Relaxed structures from a DFT study of an adlayer of CHC on Al-terminated Al3Ta(110)

They can include metastable forms and reference structures, such as a clean host or a free molecule. Learned potentials proposed many of the starting structures, and made any amorphous part.

A slab (Al66C2HTa18), relaxed in rev-vdW-DF2 with the first 48 atoms held:
87
Lattice="10.8783 0 0 -2.7196 12.8247 0 0 0 27.5" pbc="T T F"
Al 1.36 2.138 6
Al 4.079 2.138 6
Al 6.799 2.138 6
Al 9.518 2.138 6
Al -1.36 6.412 6
Al 1.36 6.412 6
Al 4.079 6.412 6
Al 6.799 6.412 6
Al -1.36 10.687 6
Al 1.36 10.687 6
Al 4.079 10.687 6
Al 6.799 10.687 6
Al 0 0 7.36
Ta 2.72 0 7.36
Al 5.439 0 7.36
Ta 8.159 0 7.36
Ta 0 4.275 7.36
Al 2.72 4.275 7.36
Ta 5.439 4.275 7.36
Al 8.159 4.275 7.36
Al 0 8.55 7.36
Ta 2.72 8.55 7.36
Al 5.439 8.55 7.36
Ta 8.159 8.55 7.36
Al 1.36 2.138 8.72
Al 4.079 2.138 8.72
Al 6.799 2.138 8.72
Al 9.518 2.138 8.72
Al -1.36 6.412 8.72
Al 1.36 6.412 8.72
Al 4.079 6.412 8.72
Al 6.799 6.412 8.72
Al -1.36 10.687 8.72
Al 1.36 10.687 8.72
Al 4.079 10.687 8.72
Al 6.799 10.687 8.72
Ta 0 0 10.079
Al 2.72 0 10.079
Ta 5.439 0 10.079
Al 8.159 0 10.079
Al 0 4.275 10.079
Ta 2.72 4.275 10.079
Al 5.439 4.275 10.079
Ta 8.159 4.275 10.079
Ta 0 8.55 10.079
Al 2.72 8.55 10.079
Ta 5.439 8.55 10.079
Al 8.159 8.55 10.079
Al 1.356 2.14 11.411
Al 4.078 2.141 11.41
Al 6.803 2.144 11.409
Al 9.521 2.142 11.41
Al 1.349 6.404 11.412
Al 4.09 6.403 11.413
Al 6.802 6.406 11.415
Al 9.515 6.407 11.414
Al -1.355 10.69 11.414
Al 1.363 10.694 11.443
Al 4.076 10.695 11.444
Al 6.795 10.69 11.413
Ta 2.717 0.005 12.768
Ta 8.163 0.007 12.77
Ta -0.001 4.266 12.782
Ta 5.441 4.256 12.789
Ta 8.157 8.533 12.772
Al 5.439 0.032 12.918
Ta 2.72 8.558 12.853
Al 2.718 4.244 13.008
Al 8.161 4.268 13.016
Al -0.022 8.546 13.003
Al 5.46 8.546 13.002
Al -2.719 12.821 13.002
Al 1.359 2.126 14.049
Al 9.518 2.128 14.045
Al 4.076 2.125 14.061
Al 6.808 2.126 14.06
Al 1.357 6.361 14.057
Al 4.083 6.359 14.06
Al 6.806 6.398 14.058
Al 9.512 6.399 14.057
Al -1.392 10.676 14.052
Al 6.833 10.676 14.053
Al 1.249 10.843 14.191
Al 4.191 10.846 14.191
C 2.722 9.352 14.709
C 2.721 10.384 15.599
H 2.722 10.405 16.692

A slab (Al66C2HTa18), relaxed in rev-vdW-DF2 with the first 48 atoms held:
87
Lattice="10.8783 0 0 -2.7196 12.8247 0 0 0 27.5" pbc="T T F"
Al 1.36 2.138 6
Al 4.079 2.138 6
Al 6.799 2.138 6
Al 9.518 2.138 6
Al -1.36 6.412 6
Al 1.36 6.412 6
Al 4.079 6.412 6
Al 6.799 6.412 6
Al -1.36 10.687 6
Al 1.36 10.687 6
Al 4.079 10.687 6
Al 6.799 10.687 6
Al 0 0 7.36
Ta 2.72 0 7.36
Al 5.439 0 7.36
Ta 8.159 0 7.36
Ta 0 4.275 7.36
Al 2.72 4.275 7.36
Ta 5.439 4.275 7.36
Al 8.159 4.275 7.36
Al 0 8.55 7.36
Ta 2.72 8.55 7.36
Al 5.439 8.55 7.36
Ta 8.159 8.55 7.36
Al 1.36 2.138 8.72
Al 4.079 2.138 8.72
Al 6.799 2.138 8.72
Al 9.518 2.138 8.72
Al -1.36 6.412 8.72
Al 1.36 6.412 8.72
Al 4.079 6.412 8.72
Al 6.799 6.412 8.72
Al -1.36 10.687 8.72
Al 1.36 10.687 8.72
Al 4.079 10.687 8.72
Al 6.799 10.687 8.72
Ta 0 0 10.079
Al 2.72 0 10.079
Ta 5.439 0 10.079
Al 8.159 0 10.079
Al 0 4.275 10.079
Ta 2.72 4.275 10.079
Al 5.439 4.275 10.079
Ta 8.159 4.275 10.079
Ta 0 8.55 10.079
Al 2.72 8.55 10.079
Ta 5.439 8.55 10.079
Al 8.159 8.55 10.079
Al 4.083 2.138 11.383
Al 6.8 2.139 11.407
Al 9.524 2.144 11.405
Al -1.359 6.417 11.423
Al 1.357 6.41 11.423
Al 4.075 6.404 11.421
Al 6.799 6.413 11.419
Al -1.353 10.698 11.443
Al 4.077 10.677 11.409
Al 6.801 10.681 11.401
Al 1.362 2.13 11.477
Al 1.359 10.693 11.462
Ta 0.03 12.821 12.75
Ta -0.005 4.267 12.82
Ta 5.441 4.264 12.799
Ta 2.718 8.554 12.81
Ta 8.158 8.572 12.801
Ta 5.443 12.823 12.752
Al 10.854 0.008 12.874
Al 2.765 12.793 12.908
Al 8.159 4.284 13.014
Al 5.437 8.542 13.011
Al 0.004 8.606 13.025
Al 2.71 4.183 13.095
Al 4.14 2.059 13.996
Al 6.82 2.118 14.044
Al 9.515 2.118 14.042
Al 6.763 10.702 14.04
Al -1.354 6.413 14.067
Al 1.364 6.403 14.068
Al 4.07 6.404 14.056
Al 6.807 6.42 14.059
Al 4.095 10.696 14.055
Al -1.447 10.718 14.176
Al 1.404 10.755 14.218
Al 1.33 1.943 14.252
C -0.077 11.957 14.864
C 2.602 0.555 15.1
H 3.391 0.948 15.793

A slab (Al66C2HTa18), relaxed in rev-vdW-DF2 with the first 48 atoms held:
87
Lattice="10.8783 0 0 -2.7196 12.8247 0 0 0 27.5" pbc="T T F"
Al 1.36 2.138 6
Al 4.079 2.138 6
Al 6.799 2.138 6
Al 9.518 2.138 6
Al -1.36 6.412 6
Al 1.36 6.412 6
Al 4.079 6.412 6
Al 6.799 6.412 6
Al -1.36 10.687 6
Al 1.36 10.687 6
Al 4.079 10.687 6
Al 6.799 10.687 6
Al 0 0 7.36
Ta 2.72 0 7.36
Al 5.439 0 7.36
Ta 8.159 0 7.36
Ta 0 4.275 7.36
Al 2.72 4.275 7.36
Ta 5.439 4.275 7.36
Al 8.159 4.275 7.36
Al 0 8.55 7.36
Ta 2.72 8.55 7.36
Al 5.439 8.55 7.36
Ta 8.159 8.55 7.36
Al 1.36 2.138 8.72
Al 4.079 2.138 8.72
Al 6.799 2.138 8.72
Al 9.518 2.138 8.72
Al -1.36 6.412 8.72
Al 1.36 6.412 8.72
Al 4.079 6.412 8.72
Al 6.799 6.412 8.72
Al -1.36 10.687 8.72
Al 1.36 10.687 8.72
Al 4.079 10.687 8.72
Al 6.799 10.687 8.72
Ta 0 0 10.079
Al 2.72 0 10.079
Ta 5.439 0 10.079
Al 8.159 0 10.079
Al 0 4.275 10.079
Ta 2.72 4.275 10.079
Al 5.439 4.275 10.079
Ta 8.159 4.275 10.079
Ta 0 8.55 10.079
Al 2.72 8.55 10.079
Ta 5.439 8.55 10.079
Al 8.159 8.55 10.079
Al 1.34 2.122 11.444
Al 4.08 2.137 11.406
Al 6.808 2.137 11.419
Al 9.516 2.138 11.401
Al 4.075 6.411 11.398
Al 6.789 6.422 11.409
Al 9.506 6.426 11.41
Al -1.344 10.684 11.411
Al 1.378 10.673 11.418
Al 4.092 10.683 11.421
Al 6.804 10.685 11.41
Al 1.353 6.399 11.453
Ta 2.758 0.012 12.804
Ta 8.2 0.007 12.797
Ta -0.088 4.283 12.757
Ta 5.455 4.288 12.775
Ta 2.73 8.496 12.815
Ta 8.164 8.576 12.785
Al -2.697 12.812 12.936
Al 2.798 4.183 12.955
Al 8.124 4.309 12.983
Al 0.004 8.543 13.009
Al 5.45 8.553 13.003
Al 2.771 12.796 13.006
Al 4.249 2.107 14.048
Al 9.571 2.188 14.015
Al 4.124 6.398 14.034
Al 6.871 2.143 14.069
Al 6.815 6.427 14.059
Al 9.488 6.462 14.063
Al -1.33 10.693 14.063
Al 1.39 10.67 14.069
Al 4.094 10.668 14.066
Al 6.809 10.69 14.064
Al 1.329 6.289 14.201
Al 1.571 1.961 14.276
C 1.407 4.157 14.375
C 0.283 3.344 14.892
H -0.169 3.666 15.84

A slab (Al66C8H4Ta18), relaxed in rev-vdW-DF2 with the first 48 atoms held:
96
Lattice="10.8783 0 0 -2.7196 12.8247 0 0 0 27.5" pbc="T T F"
Al 1.36 2.138 6
Al 4.079 2.138 6
Al 6.799 2.138 6
Al 9.518 2.138 6
Al -1.36 6.412 6
Al 1.36 6.412 6
Al 4.079 6.412 6
Al 6.799 6.412 6
Al -1.36 10.687 6
Al 1.36 10.687 6
Al 4.079 10.687 6
Al 6.799 10.687 6
Al 0 0 7.36
Ta 2.72 0 7.36
Al 5.439 0 7.36
Ta 8.159 0 7.36
Ta 0 4.275 7.36
Al 2.72 4.275 7.36
Ta 5.439 4.275 7.36
Al 8.159 4.275 7.36
Al 0 8.55 7.36
Ta 2.72 8.55 7.36
Al 5.439 8.55 7.36
Ta 8.159 8.55 7.36
Al 1.36 2.138 8.72
Al 4.079 2.138 8.72
Al 6.799 2.138 8.72
Al 9.518 2.138 8.72
Al -1.36 6.412 8.72
Al 1.36 6.412 8.72
Al 4.079 6.412 8.72
Al 6.799 6.412 8.72
Al -1.36 10.687 8.72
Al 1.36 10.687 8.72
Al 4.079 10.687 8.72
Al 6.799 10.687 8.72
Ta 0 0 10.079
Al 2.72 0 10.079
Ta 5.439 0 10.079
Al 8.159 0 10.079
Al 0 4.275 10.079
Ta 2.72 4.275 10.079
Al 5.439 4.275 10.079
Ta 8.159 4.275 10.079
Ta 0 8.55 10.079
Al 2.72 8.55 10.079
Ta 5.439 8.55 10.079
Al 8.159 8.55 10.079
Al 1.365 2.119 11.43
Al 4.066 2.118 11.407
Al 6.792 2.098 11.401
Al 9.524 2.111 11.437
Al 4.075 6.427 11.448
Al -1.384 10.729 11.421
Al 1.361 10.71 11.423
Al 4.09 10.688 11.432
Al 6.789 10.706 11.447
Al 1.35 6.388 11.45
Al 6.778 6.415 11.465
Al 9.501 6.429 11.541
Al -0.113 8.631 12.7
Ta 5.436 12.816 12.74
Ta -0.06 4.287 12.802
Ta 5.417 4.264 12.839
Ta 2.632 8.543 12.815
Ta 8.088 8.623 12.809
Ta -0.003 12.809 12.773
Al 10.856 0 12.921
Al 8.127 4.131 12.916
Al 2.685 4.199 13.011
Al 5.368 8.611 12.968
Al 2.73 12.795 13
Al 1.314 2.066 14.134
Al 4.068 2.056 14.059
Al 6.817 2.061 14.073
Al 4.072 10.736 14.125
Al 9.545 2.026 14.172
C 9.632 5.017 14.213
Al 6.992 6.427 14.188
Al 3.924 6.491 14.202
Al 1.401 10.683 14.152
Al -1.321 10.908 14.213
Al 1.329 6.197 14.294
C 1.195 8.464 14.302
Al 6.703 10.81 14.268
C 5.439 5.055 14.688
C 8.262 9.231 14.751
Al -1.37 7.461 14.871
C 8.696 5.636 15.072
C 0.523 7.728 15.379
C 5.448 6.09 15.568
C 8.166 10.316 15.629
H 8.534 5.186 16.067
H 0.873 7.891 16.41
H 5.453 6.123 16.661
H 8.283 10.316 16.718

A slab (Al66C8H4Ta18), relaxed in rev-vdW-DF2 with the first 48 atoms held:
96
Lattice="10.8783 0 0 -2.7196 12.8247 0 0 0 27.5" pbc="T T F"
Al 1.36 2.138 6
Al 4.079 2.138 6
Al 6.799 2.138 6
Al 9.518 2.138 6
Al -1.36 6.412 6
Al 1.36 6.412 6
Al 4.079 6.412 6
Al 6.799 6.412 6
Al -1.36 10.687 6
Al 1.36 10.687 6
Al 4.079 10.687 6
Al 6.799 10.687 6
Al 0 0 7.36
Ta 2.72 0 7.36
Al 5.439 0 7.36
Ta 8.159 0 7.36
Ta 0 4.275 7.36
Al 2.72 4.275 7.36
Ta 5.439 4.275 7.36
Al 8.159 4.275 7.36
Al 0 8.55 7.36
Ta 2.72 8.55 7.36
Al 5.439 8.55 7.36
Ta 8.159 8.55 7.36
Al 1.36 2.138 8.72
Al 4.079 2.138 8.72
Al 6.799 2.138 8.72
Al 9.518 2.138 8.72
Al -1.36 6.412 8.72
Al 1.36 6.412 8.72
Al 4.079 6.412 8.72
Al 6.799 6.412 8.72
Al -1.36 10.687 8.72
Al 1.36 10.687 8.72
Al 4.079 10.687 8.72
Al 6.799 10.687 8.72
Ta 0 0 10.079
Al 2.72 0 10.079
Ta 5.439 0 10.079
Al 8.159 0 10.079
Al 0 4.275 10.079
Ta 2.72 4.275 10.079
Al 5.439 4.275 10.079
Ta 8.159 4.275 10.079
Ta 0 8.55 10.079
Al 2.72 8.55 10.079
Ta 5.439 8.55 10.079
Al 8.159 8.55 10.079
Al 1.369 2.127 11.429
Al 4.09 2.132 11.411
Al 6.804 2.138 11.437
Al 1.34 6.399 11.448
Al 4.081 6.391 11.43
Al 6.786 6.399 11.442
Al -1.359 10.696 11.431
Al 1.361 10.697 11.431
Al 4.064 10.674 11.44
Al 6.812 10.676 11.44
Al 9.499 2.135 11.452
Al -1.344 6.412 11.458
Ta 5.439 4.226 12.716
Ta 0.009 12.807 12.716
Ta 8.158 0.012 12.827
Ta -0.012 4.291 12.829
Ta 2.703 8.541 12.812
Ta 8.174 8.555 12.81
Al 0.024 0.006 12.935
Al 5.42 0.008 12.929
Al 8.131 4.278 12.943
Al -0.001 8.592 12.94
Al 2.735 4.223 13.024
Al 5.44 8.496 13.066
Al 1.403 2.021 14.109
Al 4.058 2.08 14.071
Al 4.114 6.282 14.099
Al 6.748 6.27 14.145
Al 6.683 2.265 14.21
Al 1.519 6.487 14.228
Al 4.175 10.702 14.202
Al 6.703 10.708 14.206
Al -1.274 10.811 14.189
Al 1.281 10.806 14.189
Al 9.698 2.234 14.259
Al 9.314 6.525 14.272
C 8.156 0.768 14.677
C -0.029 5.069 14.662
C 2.673 9.248 14.684
C 8.208 9.261 14.682
C 8.179 1.789 15.591
C -0.02 6.098 15.575
C 2.7 10.266 15.597
C 8.18 10.274 15.599
H 8.159 1.758 16.685
H -0.003 6.057 16.669
H 2.693 10.256 16.691
H 8.194 10.258 16.693

A slab (Al66C8H4Ta18), relaxed in rev-vdW-DF2 with the first 48 atoms held:
96
Lattice="10.8783 0 0 -2.7196 12.8247 0 0 0 27.5" pbc="T T F"
Al 1.36 2.138 6
Al 4.079 2.138 6
Al 6.799 2.138 6
Al 9.518 2.138 6
Al -1.36 6.412 6
Al 1.36 6.412 6
Al 4.079 6.412 6
Al 6.799 6.412 6
Al -1.36 10.687 6
Al 1.36 10.687 6
Al 4.079 10.687 6
Al 6.799 10.687 6
Al 0 0 7.36
Ta 2.72 0 7.36
Al 5.439 0 7.36
Ta 8.159 0 7.36
Ta 0 4.275 7.36
Al 2.72 4.275 7.36
Ta 5.439 4.275 7.36
Al 8.159 4.275 7.36
Al 0 8.55 7.36
Ta 2.72 8.55 7.36
Al 5.439 8.55 7.36
Ta 8.159 8.55 7.36
Al 1.36 2.138 8.72
Al 4.079 2.138 8.72
Al 6.799 2.138 8.72
Al 9.518 2.138 8.72
Al -1.36 6.412 8.72
Al 1.36 6.412 8.72
Al 4.079 6.412 8.72
Al 6.799 6.412 8.72
Al -1.36 10.687 8.72
Al 1.36 10.687 8.72
Al 4.079 10.687 8.72
Al 6.799 10.687 8.72
Ta 0 0 10.079
Al 2.72 0 10.079
Ta 5.439 0 10.079
Al 8.159 0 10.079
Al 0 4.275 10.079
Ta 2.72 4.275 10.079
Al 5.439 4.275 10.079
Ta 8.159 4.275 10.079
Ta 0 8.55 10.079
Al 2.72 8.55 10.079
Ta 5.439 8.55 10.079
Al 8.159 8.55 10.079
Al 1.361 2.113 11.439
Al 4.069 2.105 11.428
Al 6.803 2.105 11.43
Al 4.084 6.412 11.442
Al -1.378 10.72 11.389
Al 1.368 10.702 11.432
Al 6.795 10.694 11.411
Al 9.516 2.121 11.466
Al 1.352 6.388 11.457
Al 6.798 6.434 11.478
Al -1.366 6.459 11.512
Al 4.075 10.666 11.458
Al -0.1 8.677 12.728
Ta -0.012 12.77 12.747
Ta 8.156 0.021 12.833
Al 8.115 4.239 12.847
Ta -0.063 4.285 12.791
Ta 5.44 4.266 12.815
Ta 2.632 8.52 12.819
Ta 8.114 8.586 12.76
Al 2.711 4.169 13.002
Al 5.391 8.556 12.968
Al -2.709 12.815 13.026
Al 2.701 12.778 13.03
Al 1.403 2.037 14.139
Al 4.046 2.01 14.104
Al 6.754 10.639 14.083
Al -1.385 10.681 14.053
Al 6.638 2.224 14.212
Al 3.968 6.438 14.196
Al 1.381 10.673 14.193
Al 4.079 10.693 14.188
Al 9.741 2.288 14.34
C 9.617 4.87 14.288
Al 1.397 6.12 14.29
Al 7.051 6.518 14.288
C 1.285 8.37 14.335
C 8.172 0.818 14.656
C 5.506 5.04 14.66
Al -1.338 7.316 14.709
C 8.701 5.499 15.138
C 0.538 7.624 15.332
C 8.179 1.852 15.571
C 5.494 6.041 15.58
H 8.533 5.111 16.156
H 0.774 7.793 16.395
H 8.102 1.797 16.663
H 5.46 6.018 16.674

A slab (Al66C8H4Ta18), relaxed in rev-vdW-DF2 with the first 48 atoms held:
96
Lattice="10.8783 0 0 -2.7196 12.8247 0 0 0 27.5" pbc="T T F"
Al 1.36 2.138 6
Al 4.079 2.138 6
Al 6.799 2.138 6
Al 9.518 2.138 6
Al -1.36 6.412 6
Al 1.36 6.412 6
Al 4.079 6.412 6
Al 6.799 6.412 6
Al -1.36 10.687 6
Al 1.36 10.687 6
Al 4.079 10.687 6
Al 6.799 10.687 6
Al 0 0 7.36
Ta 2.72 0 7.36
Al 5.439 0 7.36
Ta 8.159 0 7.36
Ta 0 4.275 7.36
Al 2.72 4.275 7.36
Ta 5.439 4.275 7.36
Al 8.159 4.275 7.36
Al 0 8.55 7.36
Ta 2.72 8.55 7.36
Al 5.439 8.55 7.36
Ta 8.159 8.55 7.36
Al 1.36 2.138 8.72
Al 4.079 2.138 8.72
Al 6.799 2.138 8.72
Al 9.518 2.138 8.72
Al -1.36 6.412 8.72
Al 1.36 6.412 8.72
Al 4.079 6.412 8.72
Al 6.799 6.412 8.72
Al -1.36 10.687 8.72
Al 1.36 10.687 8.72
Al 4.079 10.687 8.72
Al 6.799 10.687 8.72
Ta 0 0 10.079
Al 2.72 0 10.079
Ta 5.439 0 10.079
Al 8.159 0 10.079
Al 0 4.275 10.079
Ta 2.72 4.275 10.079
Al 5.439 4.275 10.079
Ta 8.159 4.275 10.079
Ta 0 8.55 10.079
Al 2.72 8.55 10.079
Ta 5.439 8.55 10.079
Al 8.159 8.55 10.079
Al 1.369 2.123 11.424
Al 4.07 2.123 11.424
Al 6.808 2.123 11.424
Al 9.51 2.123 11.424
Al -1.344 6.405 11.442
Al 1.343 6.405 11.443
Al 4.095 6.404 11.442
Al 6.782 6.405 11.443
Al -1.359 10.694 11.432
Al 1.36 10.694 11.432
Al 4.08 10.694 11.432
Al 6.799 10.694 11.431
Ta 0.001 12.812 12.738
Ta 5.44 12.812 12.738
Ta 0 4.255 12.822
Ta 5.439 4.255 12.822
Ta 2.72 8.556 12.814
Ta 8.159 8.556 12.814
Al 0 8.589 12.937
Al 5.44 8.588 12.936
Al 2.72 12.797 12.928
Al 8.159 12.797 12.928
Al 2.72 4.228 13.054
Al 8.159 4.228 13.054
Al 1.347 2.032 14.097
Al 4.095 2.032 14.095
Al 6.786 2.032 14.097
Al 9.534 2.032 14.095
Al 1.467 6.44 14.199
Al 3.974 6.439 14.2
Al 6.906 6.44 14.199
Al 9.413 6.439 14.2
Al -1.288 10.797 14.197
Al 1.289 10.796 14.198
Al 4.151 10.797 14.197
Al 6.728 10.796 14.197
C 0.001 4.977 14.686
C 5.441 4.977 14.686
C 2.721 9.26 14.694
C 8.159 9.26 14.694
C 0.002 6.009 15.589
C 5.441 6.008 15.589
C 2.721 10.264 15.616
C 8.158 10.264 15.616
H 0.003 6.009 16.683
H 5.443 6.01 16.683
H 2.722 10.241 16.71
H 8.159 10.242 16.71

A slab (Al66C12H6Ta18), relaxed in rev-vdW-DF2 with the first 48 atoms held:
102
Lattice="10.8783 0 0 -2.7196 12.8247 0 0 0 27.5" pbc="T T F"
Al 1.36 2.138 6
Al 4.079 2.138 6
Al 6.799 2.138 6
Al 9.518 2.138 6
Al -1.36 6.412 6
Al 1.36 6.412 6
Al 4.079 6.412 6
Al 6.799 6.412 6
Al -1.36 10.687 6
Al 1.36 10.687 6
Al 4.079 10.687 6
Al 6.799 10.687 6
Al 0 0 7.36
Ta 2.72 0 7.36
Al 5.439 0 7.36
Ta 8.159 0 7.36
Ta 0 4.275 7.36
Al 2.72 4.275 7.36
Ta 5.439 4.275 7.36
Al 8.159 4.275 7.36
Al 0 8.55 7.36
Ta 2.72 8.55 7.36
Al 5.439 8.55 7.36
Ta 8.159 8.55 7.36
Al 1.36 2.138 8.72
Al 4.079 2.138 8.72
Al 6.799 2.138 8.72
Al 9.518 2.138 8.72
Al -1.36 6.412 8.72
Al 1.36 6.412 8.72
Al 4.079 6.412 8.72
Al 6.799 6.412 8.72
Al -1.36 10.687 8.72
Al 1.36 10.687 8.72
Al 4.079 10.687 8.72
Al 6.799 10.687 8.72
Ta 0 0 10.079
Al 2.72 0 10.079
Ta 5.439 0 10.079
Al 8.159 0 10.079
Al 0 4.275 10.079
Ta 2.72 4.275 10.079
Al 5.439 4.275 10.079
Ta 8.159 4.275 10.079
Ta 0 8.55 10.079
Al 2.72 8.55 10.079
Ta 5.439 8.55 10.079
Al 8.159 8.55 10.079
Al 1.377 2.123 11.436
Al 4.063 2.123 11.437
Al 6.816 2.123 11.436
Al 9.502 2.123 11.437
Al -1.342 6.398 11.436
Al 1.343 6.398 11.437
Al 4.097 6.398 11.436
Al 6.782 6.398 11.436
Al -1.376 10.673 11.437
Al 1.377 10.673 11.436
Al 4.063 10.673 11.437
Al 6.816 10.673 11.436
Ta 0.001 4.254 12.799
Ta 5.44 4.254 12.8
Ta 2.721 8.529 12.799
Ta 8.16 8.529 12.799
Ta 0.001 12.804 12.8
Ta 5.44 12.804 12.8
Al 2.721 4.259 12.958
Al 8.16 4.259 12.957
Al 0.001 8.535 12.958
Al 5.44 8.534 12.957
Al 2.721 12.809 12.957
Al 8.16 12.809 12.957
Al 1.255 2.134 14.218
Al 4.187 2.134 14.217
Al 6.694 2.134 14.218
Al 9.627 2.134 14.217
Al 1.468 6.409 14.217
Al 3.975 6.408 14.219
Al 6.907 6.409 14.216
Al 9.414 6.409 14.218
Al -1.252 10.684 14.218
Al 1.255 10.684 14.219
Al 4.188 10.683 14.217
Al 6.694 10.683 14.219
C 2.722 0.647 14.675
C 8.161 0.648 14.675
C 0.002 4.923 14.675
C 5.441 4.923 14.675
C 2.722 9.198 14.675
C 8.161 9.197 14.674
C 2.722 1.664 15.598
C 8.161 1.664 15.598
C 0.002 5.938 15.599
C 5.442 5.939 15.598
C 2.722 10.214 15.598
C 8.161 10.213 15.598
H 2.722 1.636 16.692
H 8.161 1.636 16.692
H 0.002 5.91 16.692
H 5.443 5.911 16.692
H 2.723 10.186 16.692
H 8.161 10.184 16.692

A slab (Al66C12H6Ta18), relaxed in rev-vdW-DF2 with the first 48 atoms held:
102
Lattice="10.8783 0 0 -2.7196 12.8247 0 0 0 27.5" pbc="T T F"
Al 1.36 2.138 6
Al 4.079 2.138 6
Al 6.799 2.138 6
Al 9.518 2.138 6
Al -1.36 6.412 6
Al 1.36 6.412 6
Al 4.079 6.412 6
Al 6.799 6.412 6
Al -1.36 10.687 6
Al 1.36 10.687 6
Al 4.079 10.687 6
Al 6.799 10.687 6
Al 0 0 7.36
Ta 2.72 0 7.36
Al 5.439 0 7.36
Ta 8.159 0 7.36
Ta 0 4.275 7.36
Al 2.72 4.275 7.36
Ta 5.439 4.275 7.36
Al 8.159 4.275 7.36
Al 0 8.55 7.36
Ta 2.72 8.55 7.36
Al 5.439 8.55 7.36
Ta 8.159 8.55 7.36
Al 1.36 2.138 8.72
Al 4.079 2.138 8.72
Al 6.799 2.138 8.72
Al 9.518 2.138 8.72
Al -1.36 6.412 8.72
Al 1.36 6.412 8.72
Al 4.079 6.412 8.72
Al 6.799 6.412 8.72
Al -1.36 10.687 8.72
Al 1.36 10.687 8.72
Al 4.079 10.687 8.72
Al 6.799 10.687 8.72
Ta 0 0 10.079
Al 2.72 0 10.079
Ta 5.439 0 10.079
Al 8.159 0 10.079
Al 0 4.275 10.079
Ta 2.72 4.275 10.079
Al 5.439 4.275 10.079
Ta 8.159 4.275 10.079
Ta 0 8.55 10.079
Al 2.72 8.55 10.079
Ta 5.439 8.55 10.079
Al 8.159 8.55 10.079
Al 1.36 2.129 11.439
Al 4.051 2.133 11.438
Al 6.79 2.092 11.419
Al 9.525 2.106 11.444
Al 1.344 6.409 11.447
Al 6.805 6.37 11.439
Al -1.405 10.722 11.426
Al -1.361 6.422 11.539
Al 4.077 6.42 11.477
Al 1.388 10.698 11.473
Al 4.096 10.688 11.46
Al 6.782 10.693 11.466
Al -0.067 8.638 12.695
Ta 5.425 12.744 12.73
Ta 2.673 0.038 12.809
Ta -0.035 4.3 12.78
Ta 5.428 4.269 12.821
Al 5.526 8.482 12.77
Ta 8.151 8.606 12.796
Al 5.407 0.016 12.927
Al 8.139 4.076 12.945
Al 2.707 4.245 12.957
Ta 2.783 8.562 12.994
Al 8.103 12.823 12.954
Al 6.84 1.979 14.128
Al 9.479 1.946 14.203
Al 4.24 2.224 14.248
C 9.658 5.014 14.197
Al 7.007 6.405 14.171
Al 1.167 2.263 14.265
Al 1.354 6.17 14.326
C 1.149 8.412 14.273
Al -1.193 10.915 14.283
Al 3.916 6.509 14.411
C 4.233 8.85 14.366
Al 1.375 10.661 14.358
Al 6.606 10.687 14.394
Al 3.913 11.039 14.404
C 2.685 0.787 14.655
C 5.471 5.024 14.663
C 8.287 9.284 14.685
Al -1.35 7.432 14.837
C 8.706 5.604 15.05
C 5.079 9.582 15.241
C 0.511 7.695 15.39
C 2.708 1.787 15.591
C 5.495 6.027 15.596
C 8.266 10.332 15.607
H 8.541 5.145 16.041
H 5.112 9.333 16.313
H 0.922 7.835 16.401
H 2.732 1.723 16.684
H 5.605 5.963 16.685
H 8.333 10.274 16.7

A slab (Al66C12H6Ta18), relaxed in rev-vdW-DF2 with the first 48 atoms held:
102
Lattice="10.8783 0 0 -2.7196 12.8247 0 0 0 27.5" pbc="T T F"
Al 1.36 2.138 6
Al 4.079 2.138 6
Al 6.799 2.138 6
Al 9.518 2.138 6
Al -1.36 6.412 6
Al 1.36 6.412 6
Al 4.079 6.412 6
Al 6.799 6.412 6
Al -1.36 10.687 6
Al 1.36 10.687 6
Al 4.079 10.687 6
Al 6.799 10.687 6
Al 0 0 7.36
Ta 2.72 0 7.36
Al 5.439 0 7.36
Ta 8.159 0 7.36
Ta 0 4.275 7.36
Al 2.72 4.275 7.36
Ta 5.439 4.275 7.36
Al 8.159 4.275 7.36
Al 0 8.55 7.36
Ta 2.72 8.55 7.36
Al 5.439 8.55 7.36
Ta 8.159 8.55 7.36
Al 1.36 2.138 8.72
Al 4.079 2.138 8.72
Al 6.799 2.138 8.72
Al 9.518 2.138 8.72
Al -1.36 6.412 8.72
Al 1.36 6.412 8.72
Al 4.079 6.412 8.72
Al 6.799 6.412 8.72
Al -1.36 10.687 8.72
Al 1.36 10.687 8.72
Al 4.079 10.687 8.72
Al 6.799 10.687 8.72
Ta 0 0 10.079
Al 2.72 0 10.079
Ta 5.439 0 10.079
Al 8.159 0 10.079
Al 0 4.275 10.079
Ta 2.72 4.275 10.079
Al 5.439 4.275 10.079
Ta 8.159 4.275 10.079
Ta 0 8.55 10.079
Al 2.72 8.55 10.079
Ta 5.439 8.55 10.079
Al 8.159 8.55 10.079
Al 1.355 2.113 11.407
Al 4.053 2.125 11.412
Al 6.801 2.097 11.402
Al 9.526 2.116 11.43
Al 1.354 6.411 11.448
Al 6.811 6.374 11.441
Al -1.382 10.729 11.423
Al 1.369 10.701 11.44
Al -1.351 6.422 11.535
Al 4.083 6.416 11.483
Al 4.1 10.694 11.466
Al 6.792 10.704 11.481
Al -0.063 8.633 12.688
Ta -0.023 12.813 12.735
Ta -0.026 4.281 12.781
Ta 5.442 4.254 12.841
Al 5.534 8.487 12.776
Ta 8.158 8.607 12.801
Ta 5.43 12.792 12.758
Al 5.4 0.009 12.892
Al 10.859 0.032 12.922
Al 8.147 4.114 12.927
Al 2.713 4.221 13.045
Ta 2.798 8.576 13.008
Al 4.07 2.039 14.076
Al 6.79 2.026 14.077
Al 9.446 1.998 14.224
Al 1.402 2.09 14.159
C 9.676 4.952 14.23
Al 7.035 6.408 14.174
Al 1.367 10.733 14.234
Al -1.261 10.968 14.243
Al 1.343 6.214 14.301
C 1.137 8.491 14.285
Al 3.93 6.511 14.386
C 4.244 8.873 14.379
Al 6.618 10.704 14.408
Al 3.938 11.057 14.374
C 5.488 5.037 14.676
C 8.31 9.283 14.696
Al -1.345 7.433 14.851
C 8.732 5.59 15.065
C 5.085 9.606 15.252
C 0.513 7.732 15.39
C 5.514 6.056 15.59
C 8.277 10.333 15.616
C -0.16 2.008 15.735
H 8.551 5.159 16.066
H 5.096 9.38 16.33
C 0.919 2.042 16.367
H 0.926 7.85 16.404
H 5.61 6.02 16.681
H 8.351 10.284 16.708
H 1.655 2.075 17.151
